Relaxed crystal structures

Pd4Ag4Au (I4/mmm), relaxed in r2SCAN:
{"group": "I4/mmm", "cell": {"a": 8.461, "c": 4.068}, "sites": [["Pd", "8i", 0.3372, 0, 0], ["Ag", "8h", 0.3316, 0.3316, 0], ["Au", "2a", 0, 0, 0]]}

Pd6Ag3Sb (P21/m), relaxed in r2SCAN:
{"group": "P2_1/m", "cell": {"a": 8.758, "b": 4.099, "c": 9.105, "beta": 94.63}, "sites": [["Pd", "2e", 0.0452, 0.25, 0.4018], ["Pd", "2e", 0.2577, 0.25, 0.0048], ["Pd", "2e", 0.3367, 0.25, 0.313], ["Pd", "2e", 0.4545, 0.25, 0.5973], ["Pd", "2e", 0.6252, 0.25, 0.1766], ["Pd", "2e", 0.8636, 0.25, 0.793], ["Ag", "2e", 0.1607, 0.25, 0.7027], ["Ag", "2e", 0.7505, 0.25, 0.4912], ["Ag", "2e", 0.9448, 0.25, 0.0996], ["Sb", "2e", 0.5817, 0.25, 0.865]]}

Pd4Ag3 (C2/m), relaxed in r2SCAN:
{"group": "C2/m", "cell": {"a": 9.39, "b": 2.812, "c": 8.452, "beta": 95.83}, "sites": [["Ag", "2a", 0, 0, 0], ["Ag", "4i", 0.5709, 0, 0.2909], ["Pd", "4i", 0.2847, 0, 0.1412], ["Pd", "4i", 0.854, 0, 0.4241]]}

Pd2Ag4Zn (I4/mmm), relaxed in r2SCAN:
{"group": "I4/mmm", "cell": {"a": 2.925, "c": 26.146}, "sites": [["Zn", "2a", 0, 0, 0], ["Pd", "4e", 0, 0, 0.4402], ["Ag", "4e", 0, 0, 0.1342], ["Ag", "4e", 0, 0, 0.2887]]}

Pd6Ag3Sb (C2/m), relaxed in r2SCAN:
{"group": "C2/m", "cell": {"a": 8.695, "b": 4.115, "c": 8.993, "beta": 87.53}, "sites": [["Sb", "2a", 0, 0, 0], ["Pd", "4i", 0.3005, 0, 0.0982], ["Pd", "4i", 0.6008, 0, 0.2011], ["Pd", "4i", 0.9005, 0, 0.2946], ["Ag", "4i", 0.2001, 0, 0.3982], ["Ag", "2d", 0, 0.5, 0.5]]}

Pd6Ag3Ge (C2/m), relaxed in r2SCAN:
{"group": "C2/m", "cell": {"a": 8.997, "b": 4.274, "c": 8.202, "beta": 96.61}, "sites": [["Ge", "2a", 0, 0, 0], ["Pd", "4i", 0.2656, 0, 0.0978], ["Pd", "4i", 0.5729, 0, 0.173], ["Pd", "4i", 0.8877, 0, 0.2754], ["Ag", "4i", 0.1877, 0, 0.4032], ["Ag", "2d", 0, 0.5, 0.5]]}

Pd6Ag3Sn (C2/m), no spin, relaxed in r2SCAN:
{"group": "C2/m", "cell": {"a": 8.738, "b": 4.082, "c": 8.988, "beta": 88.09}, "sites": [["Sn", "2a", 0, 0, 0], ["Pd", "4i", 0.3003, 0, 0.0989], ["Pd", "4i", 0.6, 0, 0.1987], ["Pd", "4i", 0.8995, 0, 0.2954], ["Ag", "4i", 0.1993, 0, 0.3973], ["Ag", "2d", 0, 0.5, 0.5]]}
